Relaxed crystal structures

NbFeCo (Cmcm), relaxed in r2SCAN:
{"group": "Cmcm", "cell": {"a": 4.906, "b": 8.325, "c": 7.935}, "sites": [["Nb", "8f", 0, 0.3295, 0.055], ["Co", "4a", 0, 0, 0], ["Co", "4c", 0, 0.8253, 0.25], ["Fe", "8g", 0.249, 0.5801, 0.25]]}

NbMnGa (P-62m), relaxed in r2SCAN:
{"group": "P-62m", "cell": {"a": 6.739, "c": 3.582}, "sites": [["Nb", "3g", 0.5876, 0, 0.5], ["Mn", "3f", 0.2553, 0, 0], ["Ga", "2c", "1/3", "2/3", 0], ["Ga", "1b", 0, 0, 0.5]]}

NbMnZn (P-62m), relaxed in r2SCAN:
{"group": "P-62m", "cell": {"a": 6.792, "c": 3.477}, "sites": [["Nb", "3g", 0.5898, 0, 0.5], ["Mn", "3f", 0.2597, 0, 0], ["Zn", "2c", "1/3", "2/3", 0], ["Zn", "1b", 0, 0, 0.5]]}

NbFeGa (P-62m), relaxed in r2SCAN:
{"group": "P-62m", "cell": {"a": 6.729, "c": 3.397}, "sites": [["Nb", "3g", 0.5945, 0, 0.5], ["Fe", "3f", 0.2613, 0, 0], ["Ga", "2c", "1/3", "2/3", 0], ["Ga", "1b", 0, 0, 0.5]]}

NbMnCo (Cmcm), relaxed in r2SCAN:
{"group": "Cmcm", "cell": {"a": 4.887, "b": 8.361, "c": 7.931}, "sites": [["Nb", "8f", 0, 0.3327, 0.0656], ["Mn", "4a", 0, 0, 0], ["Mn", "4c", 0, 0.8248, 0.25], ["Co", "8g", 0.2455, 0.5811, 0.25]]}

NbMnAl (P-62m), relaxed in r2SCAN:
{"group": "P-62m", "cell": {"a": 6.766, "c": 3.608}, "sites": [["Nb", "3g", 0.5867, 0, 0.5], ["Mn", "3f", 0.2535, 0, 0], ["Al", "2c", "1/3", "2/3", 0], ["Al", "1b", 0, 0, 0.5]]}

NbFeB (I41/amd), relaxed in r2SCAN:
{"group": "I4_1/amd", "origin": 2, "cell": {"a": 3.15, "c": 28.001}, "sites": [["Nb", "8e", 0, 0.25, 0.5468], ["Fe", "8e", 0, 0.25, 0.1023], ["B", "8e", 0, 0.25, 0.0171]]}
